Relaxed structures from a DFT study of an SnS-type monolayer of GeSe; at -2% biaxial strain

They can include metastable forms, forms that only their symmetry keeps from distorting, and reference structures, such as a clean host or a free molecule. Many lattices were held, and may come from another functional.

A free-standing sheet (2 Ge and 2 Se atoms), relaxed in r2SCAN+rVV10:
4
Lattice="4.5234 0 0 0 3.6969 0 0 0 17" pbc="T T F"
Se 0.206 0 7.209
Ge 2.467 1.848 7.343
Ge 0.206 0 9.657
Se 2.467 1.848 9.791

A free-standing sheet (2 Ge and 2 Se atoms), relaxed in r2SCAN+rVV10:
4
Lattice="4.5234 0 0 0 3.6969 0 0 0 17" pbc="T T F"
Ge 2.727 1.848 7.19
Se 4.47 0 7.291
Se 2.208 1.849 9.667
Ge 0.465 0 9.768

A free-standing sheet (2 Ge and 2 Se atoms), relaxed in r2SCAN+rVV10:
4
Lattice="4.5234 0 0 0 3.6969 0 0 0 17" pbc="T T F"
Ge 2.045 1.848 7.192
Se 0.254 0 7.287
Se 2.419 1.848 9.713
Ge 0.628 0 9.808

A free-standing sheet (2 Ge and 2 Se atoms), relaxed in r2SCAN+rVV10:
4
Lattice="4.5234 0 0 0 3.6969 0 0 0 17" pbc="T T F"
Se 0.206 3.637 7.213
Ge 2.467 1.908 7.34
Ge 0.206 0.06 9.66
Se 2.467 1.789 9.787

A free-standing sheet (2 Ge and 2 Se atoms), relaxed in r2SCAN+rVV10 while held at one point of the path of reversal:
4
Lattice="4.5234 0 0 0 3.6969 0 0 0 17" pbc="T T F"
Ge 2.041 1.849 7.167
Se 0.251 0.001 7.271
Se 2.422 1.848 9.687
Ge 0.632 3.696 9.792

A free-standing sheet (2 Ge and 2 Se atoms), relaxed in r2SCAN:
4
Lattice="4.6578 0 0 0 3.6779 0 0 0 17" pbc="T T F"
Se 0.212 0 7.213
Ge 2.541 1.839 7.353
Ge 0.212 0 9.647
Se 2.541 1.839 9.787

A free-standing sheet (2 Ge and 2 Se atoms), relaxed in r2SCAN:
4
Lattice="4.6578 0 0 0 3.6779 0 0 0 17" pbc="T T F"
Ge 2.835 1.839 7.172
Se 4.575 0 7.318
Se 2.246 1.839 9.641
Ge 0.506 3.677 9.786

A free-standing sheet (2 Ge and 2 Se atoms), relaxed in r2SCAN:
4
Lattice="4.6578 0 0 0 3.6779 0 0 0 17" pbc="T T F"
Ge 2.04 1.839 7.154
Se 0.264 0 7.326
Se 2.489 1.839 9.674
Ge 0.713 0 9.846

A free-standing sheet (2 Ge and 2 Se atoms), relaxed in r2SCAN:
4
Lattice="4.6578 0 0 0 3.6779 0 0 0 17" pbc="T T F"
Se 0.212 3.591 7.222
Ge 2.541 1.926 7.346
Ge 0.212 0.087 9.654
Se 2.541 1.752 9.778

A free-standing sheet (2 Ge and 2 Se atoms), relaxed in r2SCAN while held at one point of the path of reversal:
4
Lattice="4.6578 0 0 0 3.6779 0 0 0 17" pbc="T T F"
Ge 2.041 1.838 7.135
Se 0.264 3.677 7.304
Se 2.488 1.839 9.654
Ge 0.712 0.001 9.824

A free-standing sheet (2 Ge and 2 Se atoms), relaxed in PBEsol:
4
Lattice="3.9892 0 0 0 3.8644 0 0 0 17" pbc="T T F"
Se 0.093 0.001 7.177
Ge 2.264 1.93 7.359
Ge 0.269 0.001 9.683
Se 2.088 1.933 9.864

A free-standing sheet (2 Ge and 2 Se atoms), relaxed in PBEsol:
4
Lattice="3.9892 0 0 0 3.8644 0 0 0 17" pbc="T T F"
Se 0.181 3.82 7.151
Ge 2.176 1.977 7.347
Ge 0.181 0.045 9.653
Se 2.176 1.888 9.849

A free-standing sheet (2 Ge and 2 Se atoms), relaxed in PBEsol while held at one point of the path of reversal:
4
Lattice="3.9892 0 0 0 3.8644 0 0 0 17" pbc="T T F"
Se 0.181 3.825 7.171
Ge 2.175 1.974 7.369
Ge 0.183 0.037 9.673
Se 2.176 1.893 9.87

A free-standing sheet (2 Ge and 2 Se atoms), relaxed in LDA:
4
Lattice="3.9453 0 0 0 3.8344 0 0 0 17" pbc="T T F"
Se 0.096 0.001 7.185
Ge 2.236 1.915 7.361
Ge 0.262 0.001 9.681
Se 2.069 1.918 9.857

A free-standing sheet (2 Ge and 2 Se atoms), relaxed in LDA:
4
Lattice="3.9453 0 0 0 3.8344 0 0 0 17" pbc="T T F"
Se 0.179 3.788 7.16
Ge 2.152 1.963 7.348
Ge 0.179 0.046 9.652
Se 2.152 1.871 9.84

A free-standing sheet (2 Ge and 2 Se atoms), relaxed in LDA while held at one point of the path of reversal:
4
Lattice="3.9453 0 0 0 3.8344 0 0 0 17" pbc="T T F"
Se 0.179 3.791 7.18
Ge 2.151 1.963 7.368
Ge 0.181 0.042 9.673
Se 2.152 1.873 9.862
